Relaxed surfaces of ZrCl2 (P63/mmc)

Miller indices refer to the conventional cell with roughly a = 3.4 Å, c = 12.4 Å. A slab's termination, or an adsorbate's site, needn't be the most stable one. Unless it was free, the lattice is the bulk crystal's, which may come from another functional.

A (0001) slab (4 Cl and 2 Zr atoms), relaxed in r2SCAN+rVV10:
6
Lattice="3.3431 0 0 -1.6715 2.8952 0 0 0 24.7225" pbc="T T F"
Cl 1.672 0.965 7.371
Zr 0 1.93 9.103
Cl 1.672 0.965 10.835
Cl 0 1.93 13.887
Zr 1.672 0.965 15.619
Cl 0 1.93 17.351

A (0001) slab (8 Cl and 4 Zr atoms), relaxed in r2SCAN+rVV10 with the first 6 atoms held:
12
Lattice="3.3431 0 0 -1.6715 2.8952 0 0 0 37.3641" pbc="T T F"
Cl 0 1.93 13.821
Zr 1.672 0.965 15.522
Cl 0 1.93 17.222
Cl 1.672 0.965 20.142
Zr 0 1.93 21.842
Cl 1.672 0.965 23.543
Cl 1.672 0.965 7.284
Zr 0 1.93 9.014
Cl 1.672 0.965 10.744
Cl 0 1.93 26.62
Zr 1.672 0.965 28.35
Cl 0 1.93 30.08
